Relaxed structures from a DFT study of the hcp Ru(0001) / 1 atomic plane of bcc Ta(110) / hcp Ru(0001) junction

They can include metastable forms and reference structures, such as a clean host or a free molecule. Learned potentials proposed many of the starting structures, and made any amorphous part.

The stack (Ru110Ta9), relaxed in r2SCAN under constraints:
119
Lattice="4.6805 0 0 -2.3402 14.8727 0 0 0 35" pbc="T T F"
Ru 3.12 0 6.5
Ru 0.78 1.352 6.5
Ru 3.12 2.704 6.5
Ru 0.78 4.056 6.5
Ru 3.12 5.408 6.5
Ru 0.78 6.76 6.5
Ru 3.12 8.112 6.5
Ru 0.78 9.464 6.5
Ru -1.56 10.817 6.5
Ru 0.78 12.169 6.5
Ru -1.56 13.521 6.5
Ru 0 0 8.631
Ru 2.34 1.352 8.631
Ru 0 2.704 8.631
Ru 2.34 4.056 8.631
Ru 0 5.408 8.631
Ru 2.34 6.76 8.631
Ru 0 8.112 8.631
Ru 2.34 9.464 8.631
Ru 0 10.817 8.631
Ru 2.34 12.169 8.631
Ru 0 13.521 8.631
Ru 0.787 1.348 10.764
Ru 3.135 2.703 10.762
Ru 0.798 4.056 10.759
Ru 3.136 5.408 10.762
Ru 0.79 6.763 10.765
Ru 3.122 8.117 10.767
Ru 0.773 9.469 10.77
Ru -1.573 10.819 10.77
Ru 0.766 12.167 10.769
Ru -1.57 13.516 10.77
Ru 0.779 14.867 10.767
Ru 2.362 1.353 12.872
Ru 0.036 2.706 12.867
Ru 2.384 4.055 12.867
Ru 0.038 5.405 12.867
Ru 2.366 6.757 12.871
Ru 0.006 8.114 12.884
Ru 2.326 9.468 12.898
Ru -0.027 10.817 12.904
Ru 2.312 12.167 12.905
Ru -0.019 13.516 12.9
Ru -2.339 14.868 12.887
Ru 3.099 0.028 15.014
Ru 0.798 1.383 14.998
Ru 3.178 2.732 15.018
Ru 0.85 4.06 15.022
Ru 3.182 5.384 15.02
Ru 0.808 6.729 15.001
Ru 3.108 8.083 15.006
Ru 0.73 9.441 15.053
Ru -1.633 10.805 15.071
Ru 0.705 12.176 15.072
Ru -1.618 13.542 15.059
Ta 4.318 0.733 17.291
Ta 1.957 2.349 17.29
Ta -0.392 4.022 17.291
Ta 1.954 5.7 17.292
Ta -0.367 7.322 17.291
Ta 1.992 8.936 17.29
Ta -0.347 10.608 17.29
Ta 1.993 12.304 17.291
Ta -0.347 13.984 17.292
Ru 0.728 9.423 19.527
Ru -1.633 10.787 19.51
Ru 0.707 12.159 19.51
Ru -1.615 13.525 19.524
Ru 3.103 0.01 19.569
Ru 0.803 1.364 19.583
Ru 3.181 2.713 19.561
Ru 0.851 4.04 19.559
Ru 3.182 5.364 19.563
Ru 0.806 6.711 19.582
Ru 3.106 8.065 19.574
Ru 2.364 1.335 21.71
Ru 0.038 2.687 21.714
Ru 2.385 4.036 21.714
Ru 0.039 5.386 21.714
Ru 2.365 6.738 21.71
Ru 0.006 8.096 21.696
Ru 2.325 9.45 21.683
Ru -0.027 10.799 21.677
Ru 2.313 12.148 21.677
Ru -0.016 13.498 21.683
Ru -2.336 14.85 21.696
Ru 0.789 1.33 23.817
Ru 3.136 2.685 23.819
Ru 0.799 4.038 23.822
Ru 3.137 5.39 23.819
Ru 0.79 6.745 23.816
Ru 3.122 8.099 23.814
Ru 0.773 9.451 23.811
Ru -1.573 10.801 23.812
Ru 0.767 12.148 23.812
Ru -1.568 13.497 23.811
Ru 0.78 14.849 23.814
Ru 2.341 1.334 25.95
Ru 0.001 2.686 25.95
Ru 2.341 4.038 25.95
Ru 0.001 5.39 25.95
Ru 2.341 6.742 25.95
Ru 0.001 8.094 25.95
Ru 2.341 9.446 25.95
Ru 0.001 10.798 25.95
Ru 2.341 12.15 25.95
Ru 0.001 13.502 25.95
Ru 2.341 14.854 25.95
Ru 0.781 1.334 28.081
Ru 3.121 2.686 28.081
Ru 0.781 4.038 28.081
Ru 3.121 5.39 28.081
Ru 0.781 6.742 28.081
Ru 3.121 8.094 28.081
Ru 0.781 9.446 28.081
Ru -1.559 10.798 28.081
Ru 0.781 12.15 28.081
Ru -1.559 13.502 28.081
Ru 0.781 14.854 28.081

The stack (Ru110Ta9), relaxed in r2SCAN under constraints:
119
Lattice="4.6805 0 0 -2.3402 14.8727 0 0 0 35" pbc="T T F"
Ru 3.12 0 6.5
Ru 0.78 1.352 6.5
Ru 3.12 2.704 6.5
Ru 0.78 4.056 6.5
Ru 3.12 5.408 6.5
Ru 0.78 6.76 6.5
Ru 3.12 8.112 6.5
Ru 0.78 9.464 6.5
Ru -1.56 10.817 6.5
Ru 0.78 12.169 6.5
Ru -1.56 13.521 6.5
Ru 0 0 8.631
Ru 2.34 1.352 8.631
Ru 0 2.704 8.631
Ru 2.34 4.056 8.631
Ru 0 5.408 8.631
Ru 2.34 6.76 8.631
Ru 0 8.112 8.631
Ru 2.34 9.464 8.631
Ru 0 10.817 8.631
Ru 2.34 12.169 8.631
Ru 0 13.521 8.631
Ru 3.135 -0.001 10.762
Ru 0.798 1.352 10.759
Ru 3.136 2.704 10.762
Ru 0.79 4.059 10.765
Ru 3.122 5.413 10.767
Ru 0.773 6.765 10.77
Ru 3.107 8.115 10.77
Ru 0.766 9.463 10.769
Ru -1.57 10.812 10.77
Ru 0.779 12.163 10.767
Ru -1.553 13.517 10.764
Ru 0.037 0.002 12.867
Ru 2.384 1.351 12.867
Ru 0.038 2.7 12.867
Ru 2.365 4.053 12.871
Ru 0.006 5.41 12.885
Ru 2.325 6.764 12.898
Ru -0.027 8.113 12.904
Ru 2.312 9.463 12.904
Ru -0.018 10.812 12.9
Ru 2.342 12.164 12.887
Ru 0.022 13.522 12.872
Ru 3.178 0.028 15.019
Ru 0.85 1.355 15.022
Ru 3.182 2.679 15.02
Ru 0.806 4.025 15
Ru 3.107 5.379 15.007
Ru 0.76 12.197 15.014
Ru -1.541 13.551 14.999
Ru 0.729 6.737 15.053
Ru 3.047 8.101 15.072
Ru 0.705 9.473 15.072
Ru -1.617 10.838 15.059
Ta 4.288 1.324 17.291
Ta 1.954 3.003 17.291
Ta -0.367 4.624 17.291
Ta 1.992 6.239 17.291
Ta -0.346 7.91 17.291
Ta 1.993 9.606 17.291
Ta -0.347 11.286 17.291
Ta 1.978 12.908 17.291
Ta -0.383 14.524 17.291
Ru 0.73 6.737 19.529
Ru 3.048 8.101 19.51
Ru 0.706 9.473 19.51
Ru -1.616 10.839 19.523
Ru 3.179 0.028 19.563
Ru 0.851 1.355 19.559
Ru 3.183 2.679 19.562
Ru 0.808 4.025 19.581
Ru 3.108 5.38 19.575
Ru 0.761 12.197 19.568
Ru -1.54 13.551 19.583
Ru 0.038 0.002 21.714
Ru 2.385 1.351 21.714
Ru 0.039 2.701 21.714
Ru 2.366 4.053 21.71
Ru 0.007 5.41 21.697
Ru 2.326 6.764 21.684
Ru -0.026 8.113 21.677
Ru 2.313 9.463 21.677
Ru -0.017 10.812 21.682
Ru 2.343 12.165 21.695
Ru 0.023 13.522 21.709
Ru 3.136 0 23.819
Ru 0.799 1.352 23.822
Ru 3.137 2.704 23.819
Ru 0.79 4.059 23.817
Ru 3.123 5.413 23.814
Ru 0.774 6.765 23.811
Ru 3.108 8.115 23.812
Ru 0.767 9.463 23.812
Ru -1.569 10.812 23.811
Ru 0.78 12.164 23.814
Ru -1.552 13.517 23.817
Ru 0.001 0 25.95
Ru 2.341 1.352 25.95
Ru 0.001 2.704 25.95
Ru 2.341 4.056 25.95
Ru 0.001 5.408 25.95
Ru 2.341 6.761 25.95
Ru 0.001 8.113 25.95
Ru 2.341 9.465 25.95
Ru 0.001 10.817 25.95
Ru 2.341 12.169 25.95
Ru 0.001 13.521 25.95
Ru 3.121 0 28.081
Ru 0.781 1.352 28.081
Ru 3.121 2.704 28.081
Ru 0.781 4.056 28.081
Ru 3.121 5.408 28.081
Ru 0.781 6.761 28.081
Ru 3.121 8.113 28.081
Ru 0.781 9.465 28.081
Ru -1.56 10.817 28.081
Ru 0.781 12.169 28.081
Ru -1.56 13.521 28.081

The stack (Ru110Ta9), relaxed in r2SCAN under constraints:
119
Lattice="4.6805 0 0 -2.3402 14.8727 0 0 0 35" pbc="T T F"
Ru 3.12 0 6.5
Ru 0.78 1.352 6.5
Ru 3.12 2.704 6.5
Ru 0.78 4.056 6.5
Ru 3.12 5.408 6.5
Ru 0.78 6.76 6.5
Ru 3.12 8.112 6.5
Ru 0.78 9.464 6.5
Ru -1.56 10.817 6.5
Ru 0.78 12.169 6.5
Ru -1.56 13.521 6.5
Ru 0 0 8.631
Ru 2.34 1.352 8.631
Ru 0 2.704 8.631
Ru 2.34 4.056 8.631
Ru 0 5.408 8.631
Ru 2.34 6.76 8.631
Ru 0 8.112 8.631
Ru 2.34 9.464 8.631
Ru 0 10.817 8.631
Ru 2.34 12.169 8.631
Ru 0 13.521 8.631
Ru 0.787 1.35 10.762
Ru 3.134 2.704 10.762
Ru 0.797 4.056 10.759
Ru 3.136 5.408 10.761
Ru 0.789 6.762 10.763
Ru 3.121 8.117 10.765
Ru 0.773 9.47 10.769
Ru -1.573 10.82 10.77
Ru 0.766 12.167 10.769
Ru -1.571 13.516 10.77
Ru 0.778 14.868 10.766
Ru 2.36 1.355 12.874
Ru 0.035 2.707 12.868
Ru 2.383 4.055 12.867
Ru 0.038 5.404 12.867
Ru 2.364 6.755 12.871
Ru 0.005 8.112 12.886
Ru 2.325 9.468 12.899
Ru -0.028 10.817 12.906
Ru 2.31 12.167 12.907
Ru -0.019 13.518 12.899
Ru 2.34 14.871 12.888
Ru 3.098 0.033 15.013
Ru 0.795 1.387 14.995
Ru 3.181 2.737 15.024
Ru 0.85 4.062 15.031
Ru 3.187 5.381 15.027
Ru 0.807 6.724 15.004
Ru 3.104 8.079 15.001
Ru 0.731 9.44 15.046
Ru -1.628 10.805 15.072
Ru 0.707 12.175 15.068
Ru -1.614 13.545 15.057
Ta 4.34 0.709 17.289
Ta 1.983 2.321 17.286
Ta -0.361 4.004 17.303
Ta 1.981 5.705 17.285
Ta -0.351 7.346 17.283
Ta 2.01 8.945 17.295
Ta -0.321 10.586 17.292
Ta 2.021 12.286 17.275
Ta -0.323 13.97 17.291
Ru 3.273 2.747 19.521
Ru 0.953 4.116 19.509
Ru 3.288 5.487 19.506
Ru 0.928 6.852 19.531
Ru 0.809 12.23 19.547
Ru 3.205 0.032 19.583
Ru 0.902 1.386 19.565
Ru 3.236 8.213 19.577
Ru 0.853 9.568 19.573
Ru -1.527 10.911 19.551
Ru -1.522 13.555 19.553
Ru 1.639 0.064 21.704
Ru 4 1.421 21.689
Ru 1.679 2.774 21.678
Ru 4.03 4.125 21.67
Ru 1.688 5.475 21.671
Ru -0.666 6.824 21.678
Ru 1.655 8.18 21.691
Ru -0.705 9.537 21.706
Ru 1.621 10.888 21.71
Ru -0.723 12.237 21.71
Ru 1.624 13.585 21.709
Ru 3.213 0.069 23.815
Ru 0.882 1.424 23.811
Ru 3.23 2.776 23.807
Ru 0.894 4.125 23.808
Ru 3.233 5.472 23.807
Ru 0.887 6.822 23.808
Ru 3.219 8.175 23.812
Ru 0.87 9.53 23.814
Ru -1.476 10.884 23.816
Ru 0.862 12.236 23.818
Ru -1.475 13.588 23.815
Ru 1.659 0.067 25.945
Ru 4 1.419 25.945
Ru 1.659 2.771 25.945
Ru 4 4.123 25.945
Ru 1.659 5.475 25.945
Ru -0.681 6.828 25.945
Ru 1.659 8.18 25.945
Ru -0.681 9.532 25.945
Ru 1.659 10.884 25.945
Ru -0.681 12.236 25.945
Ru 1.659 13.588 25.945
Ru 3.22 0.067 28.077
Ru 0.879 1.419 28.077
Ru 3.22 2.771 28.077
Ru 0.879 4.123 28.077
Ru 3.22 5.475 28.077
Ru 0.879 6.828 28.077
Ru 3.22 8.18 28.077
Ru 0.879 9.532 28.077
Ru -1.461 10.884 28.077
Ru 0.879 12.236 28.077
Ru -1.461 13.588 28.077

The stack (Ru110Ta9), relaxed in r2SCAN under constraints:
119
Lattice="4.6805 0 0 -2.3402 14.8727 0 0 0 35" pbc="T T F"
Ru 3.12 0 6.5
Ru 0.78 1.352 6.5
Ru 3.12 2.704 6.5
Ru 0.78 4.056 6.5
Ru 3.12 5.408 6.5
Ru 0.78 6.76 6.5
Ru 3.12 8.112 6.5
Ru 0.78 9.464 6.5
Ru -1.56 10.817 6.5
Ru 0.78 12.169 6.5
Ru -1.56 13.521 6.5
Ru 0 0 8.631
Ru 2.34 1.352 8.631
Ru 0 2.704 8.631
Ru 2.34 4.056 8.631
Ru 0 5.408 8.631
Ru 2.34 6.76 8.631
Ru 0 8.112 8.631
Ru 2.34 9.464 8.631
Ru 0 10.817 8.631
Ru 2.34 12.169 8.631
Ru 0 13.521 8.631
Ru 3.106 0.003 10.768
Ru 0.764 1.35 10.769
Ru 3.109 2.699 10.767
Ru 0.777 4.05 10.764
Ru 3.127 5.405 10.761
Ru 0.796 6.76 10.758
Ru 3.143 8.112 10.757
Ru 0.799 9.464 10.758
Ru -1.55 10.818 10.761
Ru 0.781 12.174 10.764
Ru -1.568 13.527 10.766
Ru 4.643 0 12.914
Ru 2.301 1.351 12.917
Ru -0.028 2.701 12.899
Ru 2.335 4.053 12.881
Ru 0.019 5.412 12.866
Ru 2.379 6.768 12.861
Ru 0.048 8.113 12.867
Ru 2.383 9.456 12.863
Ru 0.025 10.81 12.863
Ru 2.342 12.169 12.877
Ru -0.022 13.523 12.895
Ru 0.756 4.096 15.018
Ru 3.14 5.448 14.994
Ru 0.848 6.779 15.018
Ru 3.222 8.116 15.04
Ru 0.86 9.45 15.027
Ru -1.529 10.781 14.996
Ru 0.767 12.128 15.009
Ru 0.671 1.36 15.079
Ru 3.047 2.732 15.06
Ru -1.623 13.49 15.053
Ru 0.676 14.86 15.077
Ta 1.986 1.468 17.278
Ta -0.354 3.127 17.278
Ta 1.987 4.752 17.278
Ta -0.353 6.38 17.277
Ta 1.985 8.066 17.277
Ta -0.357 9.761 17.279
Ta 1.983 11.398 17.278
Ta -0.356 13.018 17.277
Ta 1.985 14.672 17.277
Ru 3.3 1.339 19.477
Ru 0.923 2.71 19.496
Ru 3.213 4.074 19.538
Ru 3.12 6.756 19.535
Ru 0.748 8.091 19.515
Ru 3.112 9.427 19.53
Ru -1.476 12.106 19.545
Ru 0.914 13.469 19.501
Ru -1.386 14.839 19.478
Ru 0.828 5.425 19.561
Ru 0.821 10.759 19.56
Ru 1.669 1.33 21.639
Ru 1.668 14.853 21.641
Ru 3.996 2.681 21.657
Ru 1.633 4.033 21.675
Ru -0.731 5.392 21.69
Ru 1.59 6.748 21.693
Ru -0.759 8.092 21.688
Ru 1.588 9.436 21.693
Ru -0.734 10.79 21.692
Ru 1.63 12.149 21.677
Ru -0.687 13.503 21.659
Ru 3.206 1.329 23.786
Ru 0.86 2.677 23.788
Ru 3.191 4.029 23.79
Ru 0.842 5.385 23.793
Ru 3.173 6.739 23.796
Ru 0.827 8.091 23.798
Ru 3.172 9.443 23.797
Ru 0.841 10.798 23.794
Ru -1.49 12.153 23.791
Ru 0.859 13.505 23.788
Ru -1.475 14.854 23.786
Ru 1.63 1.331 25.923
Ru 3.97 2.683 25.923
Ru 1.63 4.035 25.923
Ru -0.71 5.387 25.923
Ru 1.63 6.739 25.923
Ru -0.71 8.091 25.923
Ru 1.63 9.443 25.923
Ru -0.71 10.796 25.923
Ru 1.63 12.148 25.923
Ru -0.71 13.5 25.923
Ru 1.63 14.852 25.923
Ru 3.19 1.331 28.054
Ru 0.85 2.683 28.054
Ru 3.19 4.035 28.054
Ru 0.85 5.387 28.054
Ru 3.19 6.739 28.054
Ru 0.85 8.091 28.054
Ru 3.19 9.443 28.054
Ru 0.85 10.796 28.054
Ru -1.49 12.148 28.054
Ru 0.85 13.5 28.054
Ru -1.49 14.852 28.054

One of the parted halves (Ru55Ta9), relaxed in r2SCAN with the first 22 atoms held:
64
Lattice="4.6805 0 0 -2.3402 14.8727 0 0 0 35" pbc="T T F"
Ru 3.12 0 6.5
Ru 0.78 1.352 6.5
Ru 3.12 2.704 6.5
Ru 0.78 4.056 6.5
Ru 3.12 5.408 6.5
Ru 0.78 6.76 6.5
Ru 3.12 8.112 6.5
Ru 0.78 9.464 6.5
Ru -1.56 10.817 6.5
Ru 0.78 12.169 6.5
Ru -1.56 13.521 6.5
Ru 0 0 8.631
Ru 2.34 1.352 8.631
Ru 0 2.704 8.631
Ru 2.34 4.056 8.631
Ru 0 5.408 8.631
Ru 2.34 6.76 8.631
Ru 0 8.112 8.631
Ru 2.34 9.464 8.631
Ru 0 10.817 8.631
Ru 2.34 12.169 8.631
Ru 0 13.521 8.631
Ru 3.113 0.003 10.76
Ru 0.771 1.352 10.755
Ru 3.113 2.701 10.76
Ru 0.779 4.052 10.761
Ru 3.125 5.406 10.764
Ru 0.792 6.76 10.763
Ru 3.134 8.112 10.76
Ru 0.795 9.464 10.761
Ru -1.548 10.816 10.763
Ru 0.785 12.171 10.764
Ru -1.561 13.524 10.761
Ru 4.662 0.001 12.881
Ru 2.318 1.351 12.884
Ru -0.018 2.701 12.882
Ru 2.339 4.053 12.885
Ru 0.018 5.41 12.872
Ru 2.37 6.767 12.868
Ru 0.035 8.116 12.869
Ru 2.375 9.457 12.869
Ru 0.028 10.807 12.867
Ru 2.356 12.164 12.873
Ru -0.003 13.522 12.885
Ru 0.746 4.072 15.037
Ru 3.121 5.453 15.014
Ru 0.781 6.782 15.045
Ru -1.561 10.792 15.041
Ru 0.776 12.126 15.013
Ru -1.597 13.506 15.039
Ru 0.733 1.353 15.07
Ru 3.106 2.723 15.078
Ru 3.132 8.121 15.071
Ru 0.79 9.455 15.07
Ru 0.764 14.857 15.08
Ta 1.967 4.672 17.147
Ta -0.378 12.932 17.148
Ta 1.891 1.365 17.233
Ta -0.323 6.343 17.244
Ta 2.015 11.261 17.236
Ta -0.426 2.997 17.275
Ta 2.027 7.984 17.284
Ta -0.314 9.618 17.282
Ta 1.912 14.604 17.278

One of the parted halves (Ru55), relaxed in r2SCAN with the first 22 atoms held:
55
Lattice="4.6805 0 0 -2.3402 14.8727 0 0 0 35" pbc="T T F"
Ru 1.63 1.331 25.923
Ru 3.97 2.683 25.923
Ru 1.63 4.035 25.923
Ru -0.71 5.387 25.923
Ru 1.63 6.739 25.923
Ru -0.71 8.091 25.923
Ru 1.63 9.443 25.923
Ru -0.71 10.796 25.923
Ru 1.63 12.148 25.923
Ru -0.71 13.5 25.923
Ru 1.63 14.852 25.923
Ru 3.19 1.331 28.054
Ru 0.85 2.683 28.054
Ru 3.19 4.035 28.054
Ru 0.85 5.387 28.054
Ru 3.19 6.739 28.054
Ru 0.85 8.091 28.054
Ru 3.19 9.443 28.054
Ru 0.85 10.796 28.054
Ru -1.49 12.148 28.054
Ru 0.85 13.5 28.054
Ru -1.49 14.852 28.054
Ru 3.19 1.332 19.588
Ru 0.85 2.683 19.588
Ru 3.189 4.037 19.587
Ru 0.852 5.387 19.588
Ru 3.188 6.739 19.587
Ru 0.851 8.092 19.588
Ru 3.189 9.444 19.587
Ru 0.851 10.796 19.588
Ru -1.492 12.147 19.587
Ru 0.85 13.502 19.588
Ru -1.49 14.851 19.588
Ru 1.629 1.331 21.638
Ru 3.97 2.684 21.639
Ru 1.629 4.035 21.638
Ru -0.711 5.388 21.639
Ru 1.63 6.74 21.638
Ru -0.711 8.092 21.639
Ru 1.629 9.444 21.638
Ru -0.711 10.796 21.639
Ru 1.63 12.148 21.638
Ru -0.711 13.5 21.639
Ru 1.629 14.852 21.638
Ru 3.187 1.334 23.789
Ru 0.847 2.686 23.789
Ru 3.187 4.038 23.789
Ru 0.847 5.389 23.789
Ru 3.187 6.742 23.789
Ru 0.847 8.094 23.789
Ru 3.187 9.446 23.789
Ru 0.847 10.798 23.789
Ru -1.493 12.15 23.789
Ru 0.847 13.502 23.789
Ru -1.493 14.854 23.789
